Relaxed structures from a DFT study of a Si vacancy near the interface of SiO2 on the polar faces of 4H-SiC

They can include metastable forms and reference structures, such as a clean host or a free molecule. Learned potentials proposed many of the starting structures, and made any amorphous part.

A periodic cell (C182H16O126Si239, charge -1, net moment 3 μB), relaxed in HSE06:
563
Lattice="10.6704 11.089 0 -11.524 11.089 0 -0.8096 0.6209 25.9901" pbc="T T T"
C 4.058 4.633 0.514
C 3.633 15.72 0.514
C 3.165 7.624 0.638
C 2.741 18.711 0.635
C 0.968 5.3 0.735
C -4.943 6.862 0.715
C 6.152 6.862 0.71
C -2.826 9.032 0.714
C 8.273 9.031 0.708
C -3.562 12.136 0.747
C 7.537 12.135 0.742
C -6.59 12.722 0.66
C 4.509 12.721 0.66
C 0.543 16.387 0.73
C 1.887 2.383 0.768
C -1.083 3.053 0.8
C -1.914 6.067 0.817
C 0.18 8.29 0.817
C -5.794 9.816 0.794
C 5.303 9.816 0.788
C -8.78 10.56 0.77
C 2.317 10.56 0.773
C -0.674 11.203 0.782
C 10.423 11.202 0.775
C 1.46 13.469 0.775
C -1.51 14.141 0.804
C -4.492 14.979 0.792
C 6.605 14.977 0.793
C -2.34 17.157 0.813
C -0.245 19.379 0.809
Si 2.75 5.851 1.183
Si -7.899 13.986 1.247
Si 3.202 13.984 1.247
Si 2.324 16.939 1.183
Si -6.224 8.085 1.345
Si 4.874 8.086 1.343
Si -4.066 10.327 1.287
Si 7.032 10.324 1.283
Si -5.789 16.219 1.306
Si 5.309 16.216 1.307
Si 0.607 3.578 1.4
Si -2.36 4.318 1.405
Si -0.228 6.584 1.449
Si -3.245 7.321 1.361
Si 1.893 8.818 1.357
Si -1.118 9.5 1.391
Si -7.066 11.042 1.376
Si 4.035 11.041 1.375
Si -10.067 11.752 1.392
Si 1.032 11.751 1.396
Si -4.929 13.266 1.366
Si 6.173 13.262 1.368
Si 0.181 14.669 1.401
Si -2.788 15.412 1.405
Si -0.651 17.673 1.442
Si -3.673 18.411 1.356
Si 1.466 19.905 1.354
Si -1.543 20.588 1.391
Si -1.893 12.456 1.514
Si 9.207 12.453 1.511
C 2.749 5.843 3.132
C 2.326 16.929 3.131
C -3.222 7.319 3.241
C -6.221 8.071 3.225
C 4.874 8.072 3.224
C 1.903 8.805 3.241
C -4.065 10.313 3.201
C 7.034 10.308 3.19
C -4.931 13.241 3.248
C 6.17 13.237 3.249
C -7.905 13.987 3.17
C 3.195 13.985 3.171
C -5.798 16.201 3.203
C 5.301 16.198 3.204
C -3.653 18.41 3.229
C 1.478 19.889 3.231
C 0.619 3.609 3.273
C -2.361 4.355 3.273
C -0.223 6.572 3.299
C -1.1 9.522 3.269
C -7.066 11.035 3.252
C 4.035 11.035 3.25
C -10.058 11.76 3.26
C 1.041 11.756 3.272
C -1.923 12.478 3.345
C 9.179 12.476 3.336
C 0.193 14.697 3.274
C -2.788 15.449 3.274
C -0.643 17.659 3.286
C -1.524 20.608 3.27
Si 2.34 4.125 3.828
Si 4.447 6.342 3.829
Si -4.508 8.571 3.842
Si 6.594 8.573 3.84
Si 1.916 15.214 3.829
Si 4.021 17.429 3.83
Si 0.209 1.891 3.929
Si -0.653 4.842 3.9
Si -3.659 5.593 3.861
Si 1.496 7.071 3.858
Si -1.518 7.804 3.895
Si -7.498 9.304 3.876
Si 3.606 9.306 3.872
Si 0.617 10.026 3.888
Si 8.731 10.743 3.918
Si -2.374 10.752 3.907
Si -5.358 11.518 3.87
Si 5.749 11.511 3.873
Si -8.347 12.266 3.867
Si 2.759 12.266 3.865
Si -0.217 12.985 3.93
Si -3.227 13.726 3.899
Si 7.877 13.715 3.904
Si -6.217 14.478 3.85
Si 4.885 14.472 3.852
Si -1.077 15.94 3.903
Si -4.087 16.691 3.864
Si 1.068 18.162 3.856
Si -1.942 18.894 3.898
Si 0.187 21.113 3.895
C 2.343 4.129 5.737
C 4.448 6.343 5.731
C -4.504 8.566 5.739
C 6.579 8.564 5.737
C -10.319 10.075 5.725
C 8.611 10.856 5.738
C -6.214 14.471 5.748
C 4.887 14.467 5.749
C 1.92 15.211 5.737
C 4.029 17.429 5.731
C 1.073 18.156 5.748
C -1.981 18.737 5.719
C 0.202 1.904 5.8
C -0.655 4.853 5.776
C -3.656 5.6 5.75
C 1.492 7.074 5.751
C -1.513 7.808 5.775
C -7.478 9.296 5.766
C 3.601 9.303 5.764
C 0.619 10.028 5.78
C -2.376 10.755 5.785
C -5.356 11.507 5.759
C 5.727 11.503 5.762
C -8.336 12.274 5.766
C 2.751 12.261 5.764
C -0.227 12.982 5.801
C -3.229 13.723 5.777
C 7.872 13.732 5.78
C -1.073 15.928 5.777
C -4.096 16.681 5.752
Si 0.64 3.628 6.382
Si -2.37 4.364 6.376
Si 2.761 5.844 6.384
Si -0.216 6.579 6.373
Si -3.233 7.329 6.364
Si -6.209 8.064 6.372
Si 4.883 8.067 6.371
Si 1.906 8.797 6.391
Si -1.089 9.532 6.401
Si -4.085 10.279 6.398
Si 7.018 10.269 6.404
Si -7.068 11.025 6.39
Si 4.031 11.026 6.393
Si -10.052 11.756 6.411
Si 1.053 11.756 6.406
Si -1.948 12.486 6.388
Si 9.161 12.473 6.395
Si -4.941 13.228 6.378
Si 6.164 13.22 6.378
Si -7.911 13.984 6.389
Si 3.188 13.98 6.388
Si 0.216 14.714 6.383
Si -2.796 15.458 6.372
Si -5.799 16.2 6.362
Si 5.303 16.198 6.362
Si 2.337 16.932 6.383
Si -0.638 17.678 6.377
Si -3.661 18.429 6.369
Si 1.473 19.882 6.396
C -0.212 6.584 8.248
C -3.235 7.335 8.239
C -5.801 16.203 8.245
C 5.301 16.201 8.244
C -0.634 17.668 8.249
C -3.669 18.422 8.241
C 0.645 3.632 8.26
C -2.366 4.362 8.254
C 2.758 5.843 8.282
C -6.208 8.063 8.267
C 4.883 8.065 8.267
C -9.184 8.794 8.283
C 1.905 8.798 8.281
C -1.087 9.537 8.284
C -4.084 10.282 8.288
C 7.006 10.28 8.293
C -7.064 11.022 8.288
C 4.03 11.021 8.29
C -10.043 11.766 8.297
C 1.051 11.759 8.295
C -1.948 12.482 8.259
C 9.151 12.487 8.263
C -4.945 13.217 8.261
C 6.155 13.214 8.261
C -7.911 13.978 8.288
C 3.188 13.974 8.287
C 0.221 14.716 8.26
C -2.793 15.45 8.251
C 2.335 16.929 8.281
C -1.513 20.627 8.435
Si -1.056 3.106 8.849
Si -1.935 6.117 8.824
Si -1.484 14.198 8.846
Si 6.566 14.945 8.834
Si -4.533 14.95 8.832
Si -2.36 17.213 8.819
Si 1.053 5.347 8.91
Si -4.933 6.831 8.887
Si -7.908 7.567 8.915
Si 3.189 7.567 8.915
Si 0.197 8.302 8.901
Si -2.802 9.048 8.902
Si -5.791 9.785 8.919
Si 5.308 9.785 8.922
Si -8.771 10.522 8.912
Si 2.331 10.524 8.916
Si -11.762 11.266 8.895
Si -0.665 11.268 8.907
Si -3.651 12.009 8.914
Si 7.451 12.004 8.913
Si -6.644 12.741 8.938
Si 4.458 12.74 8.938
Si -9.614 13.49 8.924
Si 1.484 13.49 8.924
Si -7.49 15.698 8.917
Si 3.608 15.697 8.916
Si 0.626 16.437 8.909
Si -5.36 17.922 8.887
Si -0.23 19.393 8.883
Si -3.226 20.138 8.887
C -1.044 3.097 10.709
C -1.935 6.123 10.672
C -1.471 14.183 10.707
C -4.541 14.938 10.683
C 6.557 14.937 10.684
C -2.361 17.212 10.67
C 1.052 5.344 10.819
C -4.93 6.83 10.784
C -7.901 7.566 10.821
C 3.192 7.568 10.821
C 0.193 8.296 10.79
C -2.803 9.047 10.796
C -5.789 9.784 10.825
C 5.305 9.784 10.827
C -8.77 10.525 10.803
C 2.326 10.524 10.804
C -11.763 11.286 10.804
C -0.669 11.275 10.798
C -3.647 12.013 10.824
C 7.452 12.012 10.825
C -9.615 13.502 10.831
C 1.482 13.498 10.829
C -7.486 15.699 10.823
C 3.613 15.697 10.822
C 0.627 16.429 10.818
C -5.361 17.919 10.784
C -0.225 19.377 10.793
C -3.24 20.132 10.801
C -6.645 12.74 10.867
C 4.453 12.739 10.868
Si -2.365 4.355 11.088
Si -2.792 15.447 11.086
Si -1.508 1.427 11.45
Si -5.325 5.092 11.385
Si -0.258 6.562 11.394
Si -3.215 7.3 11.384
Si -9.201 8.798 11.414
Si 1.896 8.8 11.416
Si -1.085 9.544 11.392
Si -4.079 10.281 11.436
Si 7.019 10.279 11.436
Si -10.054 11.767 11.405
Si 1.044 11.765 11.405
Si -1.938 12.517 11.449
Si -4.92 13.255 11.446
Si 6.18 13.252 11.446
Si -5.753 16.183 11.384
Si 2.338 16.932 11.449
Si -0.683 17.652 11.391
Si -3.644 18.391 11.382
Si -1.511 20.633 11.373
Si 0.603 3.622 11.454
Si 2.764 5.844 11.45
Si -6.197 8.06 11.46
Si 4.9 8.061 11.461
Si -7.078 10.998 11.476
Si 4.021 10.998 11.478
Si -7.924 13.992 11.497
Si 3.175 13.99 11.497
Si 0.177 14.711 11.453
C -2.359 4.339 12.812
C -2.786 15.427 12.81
C -5.28 5.081 13.265
C -0.286 6.531 13.295
C -3.197 7.269 13.28
C -9.218 8.796 13.291
C 1.877 8.796 13.291
C -1.082 9.558 13.261
C -4.078 10.281 13.325
C 7.018 10.281 13.327
C -10.047 11.768 13.264
C 1.048 11.767 13.263
C -5.707 16.17 13.265
C -0.713 17.618 13.293
C -3.624 18.356 13.28
C -1.509 20.647 13.253
C -1.516 1.454 13.429
C 0.563 3.626 13.408
C 2.783 5.859 13.355
C -6.178 8.055 13.403
C 4.918 8.055 13.404
C -7.078 10.98 13.402
C 4.018 10.98 13.403
C -1.943 12.542 13.426
C -4.904 13.267 13.379
C 6.193 13.267 13.38
C 0.136 14.714 13.407
C 2.357 16.947 13.355
C -7.942 14.011 13.461
C 3.154 14.011 13.46
Si -0.905 4.792 13.839
Si -3.46 5.436 13.786
Si -1.502 7.814 13.84
Si -1.332 15.882 13.838
Si -3.886 16.526 13.785
Si -1.928 18.905 13.835
Si -2.742 2.881 13.869
Si -6.543 6.298 13.916
Si 4.554 6.298 13.916
Si 1.42 7.071 13.89
Si -10.483 10.045 13.875
Si 0.616 10.046 13.879
Si -2.369 10.775 13.923
Si 8.73 10.773 13.921
Si -3.169 13.971 13.867
Si 0.992 18.161 13.888
Si 0.223 1.872 13.988
Si 2.245 4.196 14.037
Si -4.434 8.526 13.954
Si 6.664 8.526 13.954
Si -7.544 9.215 14.029
Si 3.555 9.215 14.029
Si -5.356 11.52 13.961
Si 5.742 11.519 13.962
Si -8.365 12.236 13.959
Si 2.733 12.237 13.958
Si -0.204 12.963 13.988
Si -6.177 14.504 13.955
Si 4.921 14.504 13.955
Si 1.818 15.286 14.036
C -2.379 4.408 15.128
C -2.805 15.494 15.126
H 1.261 7.141 15.338
H 0.834 18.229 15.336
O -6.307 6.162 15.546
O 4.789 6.161 15.546
O -1.558 7.943 15.471
O -10.429 10.212 15.522
O 0.667 10.213 15.524
O -1.984 19.031 15.467
O -4.106 8.562 15.586
O 6.992 8.56 15.586
O -7.771 8.94 15.65
O 3.322 8.94 15.649
O -2.363 10.512 15.555
O 8.736 10.511 15.553
O -5.459 11.536 15.579
O 5.633 11.537 15.58
O -8.573 12.116 15.59
O 2.521 12.118 15.589
O -0.005 12.745 15.65
O -6.014 14.718 15.587
O 5.082 14.718 15.587
O 0.425 1.656 15.651
O 1.991 4.486 15.655
O 1.564 15.573 15.655
Si -2.611 9.002 16.117
Si -3.035 20.09 16.115
H -2.396 4.449 16.213
Si -9.998 11.63 16.21
Si 1.098 11.632 16.212
H -2.823 15.533 16.211
Si -6.343 16.003 16.512
Si 4.754 16.003 16.512
H -0.706 1.761 17.077
Si 2.397 5.137 17.089
O 2.439 6.751 17.089
Si -8.026 8.247 17.107
Si 3.071 8.247 17.107
Si -5.312 11.842 17.142
Si 5.786 11.843 17.141
H -1.134 12.852 17.08
Si 1.97 16.225 17.088
O 2.014 17.839 17.087
O -4.081 12.866 17.329
O 7.017 12.867 17.327
O -7.648 15.661 17.401
O 3.449 15.661 17.4
O -4.833 5.276 17.649
O -5.26 16.366 17.649
O -2.349 8.945 17.686
O -6.644 12.557 17.739
O 4.454 12.559 17.739
O -2.774 20.032 17.684
O -6.572 8.191 17.798
O 4.526 8.192 17.794
O -9.878 11.49 17.813
O 1.218 11.491 17.813
O -1.083 1.553 17.941
O -5.042 10.412 17.864
O 6.056 10.413 17.864
O -1.512 12.641 17.943
O -9.024 9.094 18.06
O 2.074 9.096 18.06
O 1.505 4.594 18.324
O 1.078 15.682 18.323
Si -2.921 13.247 18.385
Si 8.177 13.247 18.383
O -2.39 3.78 18.512
O -2.816 14.869 18.513
Si -5.529 9.074 18.639
Si 5.569 9.074 18.637
O -2.158 6.481 18.709
O -2.584 17.569 18.71
Si -2.714 7.989 18.93
Si -9.623 10.32 18.931
Si 1.473 10.32 18.932
Si -3.14 19.079 18.928
O -4.324 8.077 19.039
O -4.75 19.167 19.038
Si -6.98 13.31 19.137
Si 4.117 13.31 19.137
Si -5.23 5.04 19.242
Si -5.656 16.129 19.242
O -8.54 13.698 19.274
O 2.556 13.696 19.272
O -6.053 14.578 19.413
O 5.043 14.579 19.415
Si -2.412 5.075 19.485
Si -2.839 16.163 19.486
Si 1.881 3.716 19.647
Si 1.454 14.805 19.646
H -6.277 5.941 19.714
O 0.066 10.02 19.656
H -6.704 17.029 19.714
O -0.359 21.11 19.657
O -3.348 12.549 19.78
O 7.749 12.548 19.778
O -6.237 9.559 19.992
O 4.857 9.558 19.989
O -3.888 5.231 20.128
O -4.315 16.32 20.128
O 0.524 3.015 20.183
O -8.587 10.661 20.151
O 2.507 10.661 20.152
O 0.097 14.104 20.182
O -2.053 8.596 20.257
O -6.569 12.255 20.278
O 4.526 12.255 20.278
O -2.479 19.685 20.256
O -1.322 4.853 20.648
O -1.749 15.941 20.649
Si -7.042 10.77 20.668
Si 4.054 10.769 20.667
Si -1.008 9.687 20.814
Si -1.434 20.776 20.814
O 2.433 4.66 20.873
O 2.008 15.746 20.872
Si -0.517 3.6 21.29
O -1.852 10.975 21.31
O 9.246 10.975 21.309
Si -2.85 12.252 21.281
Si 8.247 12.252 21.279
Si -0.943 14.689 21.29
O -1.554 2.459 21.731
O -1.978 13.547 21.734
O 1.054 6.695 21.764
O 0.631 17.783 21.763
O -0.242 9.007 22.068
O -0.668 20.095 22.067
Si 1.656 5.245 22.177
O -6.58 10.69 22.218
O 4.516 10.687 22.216
O -4.175 12.028 22.204
O 6.92 12.027 22.2
Si 1.232 16.332 22.176
O 0.414 4.216 22.483
O -0.01 15.304 22.483
Si 0.195 7.631 22.768
Si -0.228 18.719 22.766
Si -5.473 11.533 23.067
Si 5.624 11.531 23.065
O -1.123 6.788 23.224
O -1.546 17.873 23.221
O 2.535 5.493 23.51
O 2.113 16.58 23.509
O -6.297 12.664 23.842
O 4.796 12.66 23.839
O 1.148 7.92 24.048
O 0.725 19.005 24.045
O -2.262 4.46 24.124
O -2.689 15.546 24.125
O -7.408 14.789 24.242
O 3.694 14.788 24.242
O -1.343 2.032 24.335
O -6.024 5.996 24.326
O -7.162 8.188 24.284
O 3.93 8.186 24.283
O -4.424 8.25 24.305
O -8.722 10.115 24.348
O 2.374 10.117 24.35
O -4.93 10.653 24.294
O 6.167 10.652 24.291
O -11.098 11.254 24.349
O -1.769 13.121 24.339
O -6.453 17.085 24.322
O -4.853 19.339 24.301
O -2.387 10.38 24.361
O -0.001 11.254 24.354
O -8.891 12.668 24.381
O 2.204 12.67 24.385
O -2.815 21.47 24.352
Si -1.506 5.875 24.496
Si -1.93 16.962 24.493
Si -7.846 16.263 24.621
Si 3.254 16.261 24.621
Si -5.782 7.517 24.841
Si 5.313 7.517 24.837
Si -8.657 8.563 24.78
Si 2.437 8.564 24.782
Si 7.314 9.677 24.849
Si -7.442 13.293 24.767
Si 3.657 13.292 24.768
Si -3.785 9.677 24.853
Si -9.599 11.323 24.922
Si 1.498 11.324 24.925
Si -1.466 11.631 24.913
Si 9.631 11.63 24.908
Si -2.299 3.122 25.071
Si -2.726 14.211 25.074
O -0.098 5.671 25.313
O -0.522 16.75 25.308
O -2.545 6.761 25.374
O -4.076 13.232 25.361
O 7.019 13.236 25.356
O -2.97 17.847 25.369
H 0.996 3.018 25.665
H -0.649 8.866 25.713
H -6.634 10.449 25.692
H 4.459 10.447 25.686
H 0.569 14.098 25.671
H -5.271 15.587 25.688
H 5.826 15.583 25.689
H -1.077 19.958 25.705
